Relaxed surfaces of TaSbO4F2 (P-1)

Miller indices refer to the conventional cell with roughly a = 7.8 Å, b = 7.8 Å, c = 7.5 Å, alpha = 89.2°, beta = 89.2°, gamma = 89.2°. A slab's termination, or an adsorbate's site, needn't be the most stable one. Unless it was free, the lattice is the bulk crystal's, which may come from another functional.

A (010) slab (16 F, 32 O, 8 Sb and 8 Ta atoms), relaxed in r2SCAN:
64
Lattice="7.3664 0 0 0.1994 7.7304 0 0 0 30.3333" pbc="T T F"
F 0.352 1.794 7.389
F 4.18 5.517 7.43
F 0.47 4.058 8.949
O 2.09 6.122 8.939
O 4.091 0.166 9
O 5.657 2.461 8.951
Sb 0.158 2.074 9.234
Sb 3.987 5.997 9.234
O 2.077 2.013 9.403
O 5.864 5.662 9.464
O 7.264 0.177 9.64
Ta 3.952 1.913 9.591
F 3.678 4.044 9.665
Ta 0.337 6.067 9.655
O 7.364 2.45 11.176
O 3.764 6.266 11.206
O 4.255 1.764 11.376
O 0.685 5.612 11.385
O 0.561 0.23 12.915
F 4.34 4.068 12.946
Ta 0.3 2.068 12.955
O 2.161 2.542 13.008
Ta 4.042 6.198 13.028
O 5.95 6.231 13.019
Sb 3.987 2.107 13.279
Sb 0.46 6.072 13.258
O 3.635 0.236 13.584
O 5.853 1.991 13.59
F 7.453 4.119 13.606
O 2.276 5.677 13.614
F 0.674 1.906 15.147
F 4.455 5.677 15.15
F 3.752 2.589 15.184
F 0.167 6.36 15.187
O 4.373 0.299 16.749
O 5.931 2.589 16.72
F 0.754 4.147 16.727
O 2.354 6.275 16.744
Sb 0.381 2.195 17.076
Sb 4.22 6.159 17.054
O 2.257 2.035 17.314
Ta 4.165 2.068 17.305
O 6.046 5.724 17.325
O 0.08 0.305 17.418
F 3.867 4.198 17.388
Ta 0.541 6.198 17.378
O 0.156 2.654 18.948
O 3.952 6.502 18.957
O 4.443 2 19.127
O 0.843 5.816 19.158
O 0.744 0.359 20.694
Ta 0.504 2.199 20.678
F 4.53 4.222 20.668
Ta 4.255 6.353 20.742
O 2.343 2.604 20.869
O 6.131 6.253 20.931
Sb 4.22 2.269 21.099
Sb 0.683 6.192 21.099
O 3.917 0.37 21.333
O 6.117 2.144 21.395
F 0.371 4.208 21.385
O 2.55 5.805 21.382
F 4.027 2.749 22.903
F 0.489 6.472 22.944

A (100) slab (16 F, 32 O, 8 Sb and 8 Ta atoms), relaxed in r2SCAN:
64
Lattice="7.3664 0 0 -0.2139 7.731 0 0 0 30.3266" pbc="T T F"
F 3.538 1.554 7.388
F 7.111 5.26 7.435
O 5.712 1.713 8.921
O 1.926 5.352 8.937
F 4.01 3.771 8.963
O 0.233 7.604 9.006
Sb 3.807 1.767 9.232
Sb 0.058 5.689 9.235
O 1.925 2.165 9.42
O 5.519 5.828 9.471
Ta 0.119 1.598 9.586
O 3.408 7.591 9.617
F 7.218 3.729 9.676
Ta 3.642 5.751 9.653
O 4.1 2.078 11.167
O 0.325 5.902 11.209
O 7.201 1.393 11.37
O 3.399 5.25 11.388
Ta 3.931 1.626 12.95
F 0.426 3.631 12.936
O 4.021 7.525 12.91
O 2.028 1.537 13.013
O 5.614 5.22 13.022
Ta 0.09 5.754 13.03
Sb 0.152 1.659 13.278
Sb 3.777 5.627 13.255
O 5.7 2.098 13.573
F 3.547 3.65 13.606
O 1.926 5.785 13.614
O 7.107 7.498 13.588
F 3.619 1.364 15.142
F 0.529 2.065 15.176
F 7.222 5.13 15.151
F 4.132 5.832 15.185
O 5.825 1.41 16.713
F 4.204 3.546 16.721
O 0.43 7.429 16.739
O 2.051 5.097 16.754
Sb 0.232 5.536 17.049
Sb 3.974 1.568 17.072
Ta 0.295 1.441 17.296
O 2.137 1.975 17.304
O 5.723 5.658 17.314
F -0.042 3.564 17.391
Ta 3.82 5.569 17.377
O 3.516 7.402 17.417
O 4.352 1.946 18.938
O 0.55 5.802 18.957
O 0.06 1.293 19.118
O 3.651 5.117 19.16
Ta 4.109 1.444 20.674
F 0.533 3.466 20.65
Ta 0.266 5.598 20.74
O 4.129 7.335 20.709
O 2.232 1.368 20.855
O 5.826 5.03 20.906
Sb 0.326 1.507 21.091
Sb 3.943 5.428 21.095
O -0.062 7.322 21.321
O 5.825 1.843 21.389
F 3.741 3.425 21.363
O 2.039 5.482 21.406
F 0.64 1.936 22.892
F 4.213 5.642 22.939

A (001) slab (32 F, 64 O, 16 Sb and 16 Ta atoms), relaxed in r2SCAN with the first 56 atoms held:
128
Lattice="7.7329 0 0 0.368 15.4635 0 0 0 29.6281" pbc="T T F"
O 2.475 0.178 12.642
O 0.332 6.288 12.644
O 2.66 7.91 12.642
O 0.516 14.02 12.644
F 4.119 2.505 12.665
F 6.352 4.041 12.661
F 4.303 10.237 12.665
F 6.536 11.772 12.661
Sb 2.242 6.041 12.917
Sb 2.426 13.773 12.917
Ta 2.052 1.953 12.968
Sb 6.055 2.089 13.02
Ta 6.245 6.177 12.969
Ta 2.236 9.684 12.968
Sb 6.239 9.821 13.02
Ta 6.429 13.909 12.969
O 5.637 0.22 13.295
O 0.232 1.842 13.293
F 1.945 4.09 13.276
F 4.178 5.625 13.272
O 5.821 7.952 13.295
O 0.416 9.573 13.293
F 2.129 11.821 13.276
F 4.362 13.357 13.272
O 2.601 1.962 14.811
O 5.711 2.575 14.817
O 6.384 5.66 14.813
O 2.097 6.26 14.795
O 2.785 9.694 14.811
O 5.895 10.307 14.817
O 6.568 13.392 14.813
O 2.281 13.992 14.795
O 6.367 0.286 16.328
O 0.348 2.578 16.32
F 2.684 4.144 16.339
F 4.305 6.36 16.322
O 6.551 8.018 16.328
O 0.532 10.31 16.32
F 2.868 11.876 16.339
F 4.489 14.092 16.322
Ta 6.305 2.118 16.596
Sb 2.217 2.209 16.65
Sb 6.27 6.121 16.649
Ta 6.489 9.85 16.596
Sb 2.401 9.941 16.65
Sb 6.454 13.852 16.649
Ta 2.182 6.211 16.702
Ta 2.366 13.943 16.702
O 1.936 0.312 16.97
F 4.182 1.969 16.976
F 5.803 4.185 16.959
O 0.406 5.751 16.978
O 2.12 8.044 16.97
F 4.366 9.701 16.976
F 5.987 11.917 16.959
O 0.59 13.483 16.978
F 2.011 6.142 7.315
F 2.231 13.878 7.33
F 2.561 1.837 7.396
F 5.587 9.907 7.439
F 4.227 5.933 8.687
F 4.421 13.706 8.686
O 0.187 2.055 8.82
O 0.366 9.809 8.757
O 2.451 11.663 8.812
O 5.897 0.145 8.869
O 2.256 3.999 8.959
O 5.962 3.985 9.044
O 6.103 7.792 8.966
Sb 2.097 2.055 9.204
Ta 2.097 5.874 9.176
Ta 6.291 9.782 9.177
O 6.175 11.801 9.224
Ta 2.292 13.664 9.197
Ta 6.162 2.036 9.314
O 2.322 7.948 9.275
O 2.142 0.106 9.441
O 0.243 5.854 9.421
Sb 6.079 5.928 9.363
Sb 2.208 9.849 9.353
O 0.433 13.678 9.396
Sb 6.266 13.694 9.367
F 4.113 2.074 9.465
F 4.198 9.794 9.62
O 6.293 1.894 11.123
O 1.919 2.369 11.108
O 2.542 5.694 11.078
O 6.403 9.646 11.114
O 2.716 13.322 11.09
O 5.614 6.023 11.167
O 1.978 10.229 11.176
O 5.807 13.949 11.159
O 2.858 5.741 18.428
O 6.481 2.027 18.467
O 2.079 2.533 18.538
O 5.918 6.282 18.533
O 6.618 9.877 18.488
O 2.261 10.255 18.538
O 2.928 13.499 18.484
O 6.038 14.155 18.51
F 7.705 12.462 19.144
F 4.439 9.99 20.042
F 4.281 2.239 20.079
O 0.431 6.082 20.185
Sb 2.352 6.068 20.202
Ta 6.647 13.642 20.228
O 2.315 0.261 20.293
Sb 6.253 2.125 20.321
O 2.402 7.978 20.308
Sb 6.408 9.959 20.349
Sb 2.535 13.815 20.3
Ta 6.329 6.069 20.438
Ta 2.167 2.268 20.465
O 6.126 4.069 20.457
Ta 2.331 10.01 20.457
O 6.022 0.26 20.732
O 6.199 8.1 20.719
O 2.348 4.235 20.761
O 2.556 11.96 20.781
F 4.512 13.827 20.843
O 0.354 2.201 20.906
F 4.224 6.119 20.878
O 0.515 10.01 20.9
O 6.123 11.827 20.903
O 0.664 14.011 20.889
F 2.852 2.06 22.206
F 3.034 9.764 22.186
F 6.407 5.99 22.315

A (1-10) slab (16 F, 32 O, 8 Sb and 8 Ta atoms), relaxed in r2SCAN:
64
Lattice="7.3664 0 0 -0.4133 11.0583 0 0 0 28.9194" pbc="T T F"
F 7.084 6.687 7.352
F 7.113 3.918 7.83
O 1.81 5.546 8.511
Sb -0.168 5.516 8.807
O 5.197 5.549 8.819
Ta 3.434 5.41 9.418
O -0.074 7.007 10.095
F 3.151 9.367 10.132
O 3.326 3.741 10.152
O -0.005 4.395 10.49
O 3.266 6.668 10.722
F 3.375 1.002 10.861
O 5.465 2.535 11.391
O 5.308 8.546 11.393
Sb 3.568 2.647 11.737
Ta 7.063 7.906 11.684
Sb 3.399 8.371 11.699
Ta 7.207 3.119 11.816
O 1.657 2.631 12.005
O 1.478 8.489 11.969
F 7.08 1.072 12.774
O 3.765 4.316 12.808
O 6.791 6.58 12.897
F 3.583 9.952 12.888
O 3.667 7.209 13.262
F 6.787 9.433 13.326
F 3.885 1.666 13.437
O 6.889 3.921 13.43
O 1.473 11.044 13.974
Ta 3.501 5.582 14.146
O 1.594 5.538 14.203
Sb 0.048 0.01 14.405
Sb 7.09 5.52 14.514
O 5.13 11.051 14.716
Ta 3.224 11.007 14.774
O 5.252 5.545 14.945
O 0.249 1.609 15.49
F 3.253 3.865 15.482
F -0.062 7.155 15.594
O 3.058 9.38 15.657
F 3.142 6.636 16.031
O -0.066 10.009 16.022
O 3.373 1.215 16.111
F 0.058 4.458 16.145
O 5.482 2.899 16.914
O 5.247 8.1 16.95
Ta -0.068 2.411 17.103
Sb 3.57 2.883 17.182
Sb 3.326 8.218 17.221
Ta 7.028 8.683 17.235
O 1.673 2.995 17.529
O 1.417 8.043 17.526
F 3.763 4.529 18.058
O 3.458 9.921 18.197
O 7.143 1.136 18.43
O 3.812 1.79 18.768
F 3.574 7.222 18.787
O 6.799 9.582 18.824
Ta 3.704 0.12 19.502
Sb 7.306 0.014 20.113
O 1.528 11.039 20.1
O 4.915 11.043 20.408
F 0.025 1.612 21.089
F -0.359 9.902 21.568

A (10-1) slab (16 F, 32 O, 8 Sb and 8 Ta atoms), relaxed in r2SCAN with the first 32 atoms held:
64
Lattice="7.7339 0 0 -0.3877 10.8098 0 0 0 28.5904" pbc="T T F"
Sb 1.873 1.706 11.697
Sb 1.661 7.026 11.688
Ta 5.874 1.765 11.824
O -0.03 1.66 12.092
O -0.217 7.113 12.143
O 5.431 0.11 12.715
O 2.198 3.305 12.734
O 5.238 5.627 12.836
F 2.031 8.693 12.753
O 2.331 0.547 13.125
O 5.372 2.869 13.227
O 2.139 6.063 13.246
F 5.151 8.29 13.208
O -0.335 9.871 13.817
O -0.134 4.514 13.869
Ta 1.696 4.409 14.137
Sb 5.696 4.468 14.264
Sb 5.521 9.957 14.273
Ta 1.429 9.99 14.373
F 3.563 9.896 14.706
F 3.751 4.565 14.778
O 1.452 8.333 15.35
O 6.111 0.736 15.378
F 5.889 6.133 15.367
O 1.649 3.047 15.475
O 1.663 0.289 15.848
O 5.736 8.788 15.751
O 5.934 3.502 15.876
F 1.497 5.702 15.858
F 3.635 7.27 16.447
F 3.823 1.939 16.519
Ta 5.956 1.845 16.852
F 5.397 4.023 7.251
F 1.99 4.291 7.28
O 7.552 4.329 8.79
Sb 5.644 4.279 9.087
Ta 1.741 4.355 9.124
O 3.72 4.362 9.31
O 5.803 5.949 10.031
O 1.62 2.805 10.131
O 1.505 5.966 10.101
O 5.885 2.719 10.191
F 1.693 0.207 10.554
F 5.865 8.68 10.694
F 3.843 1.631 11.216
O 3.571 7.27 11.236
Ta 5.467 7.028 11.513
Sb 1.863 1.939 16.996
Ta 5.527 7.523 17.01
Sb 1.495 7.324 17.057
O 7.257 7.02 17.302
O -0.053 1.987 17.387
O 1.329 9.065 17.949
F 2.288 3.483 17.977
O 5.33 0.936 18.389
O 2.197 6.461 18.479
O 5.223 8.543 18.5
O 2.113 0.994 18.638
Ta 1.403 10.132 19.423
O 7.12 10.299 19.382
Sb 5.217 10.226 19.55
O 3.335 9.94 19.733
F 1.179 9.682 21.231
F 5.332 10.597 21.378

A (01-1) slab (16 F, 32 O, 8 Sb and 8 Ta atoms), relaxed in r2SCAN with the first 31 atoms held:
64
Lattice="7.7329 0 0 0.374 10.8208 0 0 0 28.4717" pbc="T T F"
Ta 6.305 9.028 11.642
F 4.182 9.178 12.022
F 3.994 3.67 12.08
F 6.168 2.093 12.71
O 6.367 7.503 12.692
O 2.103 10.717 12.651
O 1.913 5.172 12.765
F 1.761 2.548 13.127
O 1.936 7.959 13.145
O 6.39 10.29 13.073
O 6.2 4.744 13.186
F 3.935 0.971 13.757
F 4.121 6.284 13.815
Sb 6.086 6.331 14.218
Ta 1.998 6.434 14.195
Sb 5.871 0.907 14.301
Ta 1.868 0.772 14.355
O 0.048 0.911 14.669
O 0.222 6.284 14.71
O 5.527 2.486 15.287
F 2.5 4.671 15.335
O 2.665 10.07 15.324
O 5.702 7.762 15.397
O 2.417 2.033 15.7
F 5.619 5.124 15.762
O 2.592 7.309 15.81
O 5.827 10.545 15.773
O 0.164 3.511 16.387
O 0.338 8.883 16.428
Ta 6.251 9.023 16.742
Sb 2.248 8.887 16.796
F 6.16 6.861 7.193
F 1.741 6.642 7.255
O 3.991 6.526 8.679
Sb 5.862 6.724 9.035
Ta 2.054 6.48 9.095
O 7.762 6.612 9.332
O 2.118 4.838 9.872
O 5.66 8.402 9.961
F 2.706 10.15 10.055
O 5.61 5.233 10.367
O 2.469 2.174 10.535
O 2.383 7.607 10.536
O 8.032 9.261 11.129
O 7.682 3.596 11.184
Sb 1.943 3.649 11.433
Ta 5.945 3.919 11.599
Sb 2.207 9.18 11.58
Sb 2.023 3.414 16.852
Ta 5.806 3.415 16.98
O 3.918 3.732 17.289
F 4.232 8.803 17.3
O 2.163 10.436 17.937
O 5.998 1.932 18.055
F 6.313 4.725 18.239
F 1.974 7.831 18.34
O 6.339 9.65 18.538
O 1.806 2.597 18.6
O 3.908 0.74 19.23
Ta 1.922 0.854 19.32
Sb 5.822 0.541 19.399
O 7.729 0.726 19.629
F 2.12 0.634 21.162
F 5.639 0.388 21.253

A (1-11) slab (24 F, 48 O, 12 Sb and 12 Ta atoms), relaxed in r2SCAN:
96
Lattice="10.5416 0 0 -5.0228 9.5917 0 0 0 27.9852" pbc="T T F"
O 6.404 1.625 7.334
Sb 4.197 3.912 7.555
Sb -0.983 3.796 7.661
O 6.063 0.583 7.88
O 2.587 4.773 8.138
O 8.014 4.711 8.245
O 9.184 2.015 8.401
O 3.8 2.239 8.503
F 0.826 6.627 8.554
F 6.643 7.024 8.618
F -1.356 9.138 8.601
O 5.317 4.588 9.005
O 2.666 9.413 9.189
F 0.03 4.247 9.294
Ta 4.264 0.932 9.728
Ta 6.833 5.438 9.653
Ta 9.072 0.714 9.773
Ta 1.817 5.549 9.766
O 3.302 6.552 10.288
F 0.534 1.6 10.385
O 5.823 1.696 10.428
F -1.91 6.511 10.351
F 5.015 8.737 10.575
O 2.178 3.929 10.735
O 7.44 4.04 10.844
F -0.225 8.739 10.807
O 3.031 1.314 11.042
O 0.651 6.19 11.163
O 5.941 6.294 11.151
O 8.453 1.552 11.274
Sb 1.644 2.459 11.812
Sb 6.876 2.516 11.817
Sb 4.368 7.085 11.814
Sb -0.807 7.129 11.897
O -2.306 8.181 12.408
O 3.047 8.274 12.48
O 0.059 3.202 12.562
O 5.423 3.308 12.709
F 1.193 0.777 12.823
F 6.522 0.871 12.934
O -1.383 5.599 12.95
O 3.9 5.624 12.993
F 5.598 7.925 13.181
O 2.745 3 13.319
O 0.323 7.879 13.304
F 8.012 3.018 13.391
Ta 4.159 4.04 13.925
Ta -0.807 4.178 13.979
Ta 1.857 8.619 14.006
Ta -3.109 8.756 14.06
F 8.603 0.187 14.595
O 3.328 0.204 14.666
O 0.727 4.917 14.681
F 5.993 4.871 14.805
O -2.85 7.172 14.993
O 2.433 7.197 15.036
F -0.449 2.334 15.051
F 4.879 2.428 15.162
O -4.373 9.488 15.276
O 6.013 0.003 15.424
O -1.997 4.522 15.505
O 3.356 4.616 15.577
Sb 1.857 5.667 16.088
Sb 4.428 0.745 16.173
Sb 9.738 0.688 16.168
Sb 7.223 5.711 16.171
O 8.161 1.653 16.711
O 5.65 6.502 16.834
O 0.399 6.606 16.822
O 3.042 1.891 16.943
O 4.151 8.756 17.141
F 1.275 4.058 17.178
O -1.128 8.867 17.25
F 6.576 4.059 17.41
O 0.25 1.508 17.557
F 5.538 1.605 17.601
F 2.96 6.285 17.635
O -2.252 6.244 17.697
Ta 7.542 2.49 18.212
Ta -0.767 7.247 18.22
Ta 1.809 2.272 18.258
Ta 4.758 7.359 18.332
F 1.019 8.549 18.691
O -1.617 3.383 18.796
O -4.267 8.208 18.98
F 2.406 3.658 19.384
F 4.948 5.772 19.367
F 0.224 6.169 19.432
O 2.273 0.966 19.482
O 7.43 1.189 19.584
O 3.577 8.085 19.74
O -1.538 8.023 19.847
O 0.01 2.622 20.105
Sb 2.033 9 20.324
Sb -3.147 8.884 20.43
O -0.331 1.58 20.651
